Relaxed structures: P42/mnm RuO2(100) on I4/mmm WSi2(001)

3 cells of RuO2(100) on 4 of WSi2(001), with [010] along [110]; the film is strained by +1.4% and −2.9% in the plane and +0.8% along its normal. The learned potential PET-MAD placed the film on the substrate, for up to three pairs of terminations. DFT then relaxed up to 6 Å on each side of the interface, with the rest of the substrate held and the rest of the film rigid, and the same atoms of each slab alone.

The interface (36 O, 18 Ru, 24 Si and 12 W atoms), relaxed in r2SCAN+rVV10:
90
Lattice="3.2036 3.2036 0 -6.4072 6.4072 0 0 0 38.4" pbc="T T F"
Si -1.596 1.6 6.869
Si -4.8 4.804 6.869
Si -1.596 4.804 6.869
Si -4.8 8.007 6.869
W -3.201 3.203 8.146
W 0.003 3.203 8.146
W -6.405 6.407 8.146
W -3.201 6.407 8.146
Si -1.598 1.6 9.396
Si -4.802 4.804 9.396
Si -1.598 4.804 9.396
Si -4.802 8.007 9.396
Si -3.202 3.203 10.701
Si 0.001 3.203 10.701
Si -6.406 6.406 10.701
Si -3.202 6.406 10.701
W -1.602 1.602 11.991
W 1.602 1.602 11.991
W -4.805 4.805 11.991
W -1.602 4.805 11.991
Si -0.013 3.218 13.307
Si 3.196 3.196 13.275
Si -3.189 6.394 13.307
Si 0 6.407 13.311
Si -1.629 1.628 14.584
Si 1.577 1.577 14.597
Si -4.779 4.779 14.584
Si -1.593 4.815 14.739
W 3.177 3.177 15.761
W 0.017 3.198 15.943
W -3.209 6.425 15.942
W -0.006 6.402 15.866
Si -1.505 1.523 17.102
Si -4.882 4.903 17.103
Si 1.548 1.549 17.187
O -3.199 3.199 18.25
Si -1.177 5.222 18.185
O 2.152 4.245 18.609
O -5.354 5.361 18.611
Ru -1.182 3.01 19.149
Ru -3.385 5.216 19.147
Ru 0.921 0.924 19.357
O -1.469 4.927 19.902
O 0.539 2.684 20.061
O -3.723 6.939 20.051
O -2.111 2.19 20.702
O -4.21 4.289 20.696
O -3.252 9.558 20.765
Ru 1.436 3.604 21.508
Ru -2.799 7.836 21.502
Ru -0.608 5.795 21.557
O -0.269 4.048 22.402
O -2.356 6.132 22.399
O -4.527 8.28 22.374
O -0.784 1.352 22.893
O -2.905 3.498 22.934
O -5.052 5.615 22.89
Ru -1.204 3.059 23.781
Ru -3.344 5.198 23.78
Ru -5.484 7.323 23.766
O 0.488 2.618 24.674
O -1.648 4.753 24.674
O -3.783 6.889 24.674
O 3.154 3.155 25.123
O 1.019 5.29 25.123
O -1.117 7.426 25.123
Ru 1.47 3.595 26.026
Ru -0.666 5.731 26.026
Ru -2.801 7.867 26.026
O -0.22 4.041 26.918
O -2.356 6.177 26.918
O -4.492 8.312 26.918
O -0.755 1.373 27.389
O -2.891 3.509 27.389
O -5.027 5.645 27.389
Ru -1.196 3.069 28.282
Ru -3.332 5.205 28.282
Ru -5.467 7.341 28.282
O 0.496 2.625 29.188
O -1.639 4.761 29.188
O -3.775 6.897 29.188
O 1.055 5.316 29.681
O -1.081 7.452 29.681
O -3.217 9.588 29.681
Ru 1.42 3.547 30.537
Ru -0.716 5.683 30.537
Ru -2.851 7.818 30.537
O -0.04 4.224 31.519
O -2.176 6.359 31.519
O -4.312 8.495 31.519

The strained slab of P42/mnm RuO2(100) alone (36 O and 18 Ru atoms), relaxed in r2SCAN+rVV10:
54
Lattice="3.2036 3.2036 0 -6.4072 6.4072 0 0 0 26.88" pbc="T T F"
O -0.562 1.563 6.815
O -2.697 3.699 6.815
O -4.833 5.835 6.815
Ru -1.264 2.997 7.81
Ru -3.4 5.132 7.81
Ru -5.535 7.268 7.81
O 0.513 2.638 8.66
O -1.622 4.774 8.66
O -3.758 6.909 8.66
O 1.019 5.279 9.164
O -1.117 7.415 9.164
O -3.253 9.551 9.164
Ru 1.455 3.58 10.063
Ru -0.681 5.715 10.063
Ru -2.817 7.851 10.063
O -0.253 4.008 10.948
O -2.388 6.144 10.948
O -4.524 8.28 10.948
O -0.789 1.336 11.429
O -2.924 3.472 11.429
O -5.06 5.608 11.429
Ru -1.228 3.033 12.322
Ru -3.364 5.169 12.322
Ru -5.5 7.304 12.322
O 0.469 2.593 13.213
O -1.667 4.729 13.213
O -3.803 6.865 13.213
O 0.999 5.266 13.662
O -1.136 7.402 13.662
O -3.272 9.538 13.662
Ru 1.451 3.571 14.565
Ru -0.685 5.707 14.565
Ru -2.821 7.842 14.565
O -0.239 4.017 15.458
O -2.375 6.152 15.458
O -4.511 8.288 15.458
O -0.775 1.349 15.929
O -2.91 3.485 15.929
O -5.046 5.62 15.929
Ru -1.215 3.045 16.822
Ru -3.351 5.181 16.822
Ru -5.487 7.316 16.822
O 0.477 2.601 17.727
O -1.659 4.737 17.727
O -3.794 6.872 17.727
O 1.036 5.292 18.221
O -1.1 7.428 18.221
O -3.236 9.564 18.221
Ru 1.401 3.523 19.076
Ru -0.735 5.658 19.076
Ru -2.871 7.794 19.076
O -0.06 4.199 20.059
O -2.195 6.335 20.059
O -4.331 8.471 20.059
